Relaxed structures: I-42d SiO2(001) on P43212 Y2Ge2O7(001)

2 cells of SiO2(001) on 1 of Y2Ge2O7(001), with [1-10] along [100]; the film is strained by −1.6% and −1.6% in the plane and +0.9% along its normal. The learned potential PET-MAD placed the film on the substrate, for up to three pairs of terminations. DFT then relaxed up to 6 Å on each side of the interface, with the rest of the substrate held and the rest of the film rigid, and the same atoms of each slab alone.

The interface (12 Ge, 82 O, 20 Si and 12 Y atoms), relaxed in r2SCAN+rVV10:
126
Lattice="6.7994 0 0 0 6.7994 0 0 0 51.2" pbc="T T F"
O 4.925 4.329 6.646
O 3.517 1.601 7.086
Y 4.157 6.213 7.351
Ge 3.965 3.221 7.619
O 2.838 4.617 8.136
O 4.879 2.674 9.096
O 4.721 6.166 9.428
O 0.413 4.547 10.113
O 0.568 0.327 10.202
Y 2.503 5.666 10.316
Ge 6.141 5.892 10.422
Ge 4.099 2.351 10.647
Y 0.832 2.493 10.691
O 2.88 3.585 10.802
O 2.958 1.055 11.091
O 5.568 2.26 11.577
O 5.393 5.604 12.009
O 2.385 5.554 12.6
O 1.097 2.971 12.926
Y 2.398 0.845 13.464
Ge 2.36 4.078 13.525
O 0.214 0.526 13.609
O 3.614 2.873 13.578
Y 5.798 2.554 13.722
Ge 5.76 6.121 13.662
O 4.497 0.428 14.26
O 5.827 4.652 14.59
O 2.056 4.743 15.141
O 2.148 0.973 15.692
O 6.371 2.303 16.021
Ge 0.678 1.04 16.62
Y 4.245 1.001 16.559
O 3.926 3.186 16.704
O 6.273 6.585 16.672
Ge 2.722 4.439 16.756
Y 5.954 4.401 16.817
O 3.828 5.702 17.355
O 1.252 4.372 17.684
O 1.344 1.344 18.235
O 4.372 1.252 18.787
O 5.702 3.828 19.116
Ge 4.439 2.722 19.715
Y 4.401 5.954 19.654
O 3.186 3.926 19.767
O 6.585 6.273 19.798
Ge 1.04 0.678 19.851
Y 1.001 4.245 19.912
O 2.304 6.365 20.46
O 0.975 2.13 20.819
O 4.661 1.977 21.277
O 4.642 5.748 21.919
O 0.509 4.519 22.193
Y 2.512 5.898 22.699
O 0.49 0.227 22.788
Ge 4.011 2.467 22.838
Ge 6.148 5.71 22.76
O 2.804 3.714 22.949
Y 0.907 2.373 23.157
O 3.008 1.14 23.392
O 5.473 3.031 23.574
O 5.75 5.617 24.525
O 0.009 1.605 25.25
Ge 6.155 0.102 25.735
Y 5.721 3.535 25.67
O 1.154 4.136 25.678
O 4.542 0.144 26.417
O 4.017 2.749 26.652
O 0.372 6.237 26.977
Si 1.094 4.782 27.134
Si 4.2 1.382 27.441
O 6.726 3.84 27.9
O 2.317 5.047 28.157
O 2.96 0.87 28.336
O 5.56 1.524 28.363
Si 6.214 2.816 29.073
Si 2.682 6.295 29.14
O 0.681 2.397 29.97
O 5.049 3.48 29.959
O 3.999 5.885 29.981
O 1.471 6.635 30.16
Si 4.501 4.659 30.901
Si 1.085 1.188 30.964
O 3.262 4.154 31.807
O 5.727 5.122 31.838
O 6.614 0.832 31.891
O 2.327 1.683 31.868
Si 2.78 2.95 32.769
Si 6.18 6.35 32.769
O 4.938 0.01 33.688
O 4.024 2.494 33.689
O 1.538 3.41 33.688
O 0.625 5.893 33.689
Si 4.48 1.251 34.61
Si 1.08 4.65 34.61
O 3.237 0.792 35.529
O 5.721 1.705 35.534
O 6.636 4.192 35.529
O 2.321 5.105 35.534
Si 6.18 2.95 36.451
Si 2.78 6.35 36.451
O 1.538 0.01 37.37
O 0.625 2.494 37.371
O 4.938 3.41 37.37
O 4.024 5.893 37.371
Si 1.08 1.251 38.292
Si 4.48 4.65 38.292
O 6.637 0.769 39.203
O 3.237 4.169 39.203
O 2.291 1.701 39.251
O 5.69 5.101 39.251
Si 2.905 2.895 40.135
Si 6.305 6.295 40.135
O 4.246 2.347 40.834
O 0.846 5.747 40.834
O 1.873 3.361 41.286
O 5.273 6.761 41.286
Si 4.789 1.334 41.969
Si 1.389 4.734 41.969
O 5.997 2.11 42.717
O 2.598 5.509 42.717
O 3.644 1.032 43.061
O 0.244 4.431 43.061
Si 2.487 0.069 43.586
Si 5.887 3.468 43.586
O 1.391 0.451 44.55
O 4.791 3.85 44.55

The strained slab of I-42d SiO2(001) alone (40 O and 20 Si atoms), relaxed in r2SCAN+rVV10:
60
Lattice="6.7994 0 0 0 6.7994 0 0 0 32" pbc="T T F"
O 1.779 5.332 6.9
O 2.626 2.831 7.742
Si 1.68 4.26 7.971
Si 3.537 1.788 8.423
O 0.177 3.702 8.423
O 5.085 1.914 8.682
O 2.881 0.482 8.958
Si 6.173 2.873 9.506
O 2.354 4.655 9.46
Si 2.687 6.087 10.056
O 0.446 2.058 10.399
O 5.16 3.631 10.518
O 4.084 6.012 10.874
O 1.498 6.558 11.034
Si 0.991 1.168 11.624
Si 4.602 4.67 11.613
O 2.22 1.819 12.451
O 3.37 4.114 12.5
O 6.56 0.864 12.613
O 5.824 5.068 12.577
Si 2.785 2.952 13.465
Si 6.184 6.352 13.465
O 4.942 0.013 14.385
O 4.029 2.496 14.385
O 1.542 3.412 14.385
O 0.629 5.896 14.385
Si 4.484 1.253 15.306
Si 1.085 4.653 15.306
O 3.241 0.794 16.225
O 5.725 1.708 16.231
O 6.641 4.194 16.225
O 2.325 5.108 16.231
Si 6.184 2.952 17.147
Si 2.785 6.352 17.147
O 1.542 0.013 18.066
O 0.629 2.496 18.067
O 4.942 3.412 18.066
O 4.029 5.896 18.067
Si 1.085 1.253 18.988
Si 4.484 4.653 18.988
O 6.641 0.772 19.9
O 2.295 1.704 19.947
O 3.242 4.171 19.9
O 5.694 5.104 19.947
Si 2.91 2.897 20.831
Si 6.309 6.297 20.831
O 4.25 2.349 21.531
O 0.85 5.749 21.531
O 1.877 3.364 21.983
O 5.277 6.764 21.983
Si 4.793 1.337 22.666
Si 1.394 4.736 22.666
O 6.002 2.112 23.414
O 2.602 5.512 23.414
O 3.648 1.034 23.757
O 0.249 4.434 23.757
Si 2.492 0.071 24.282
Si 5.891 3.471 24.282
O 1.396 0.453 25.247
O 4.795 3.853 25.247
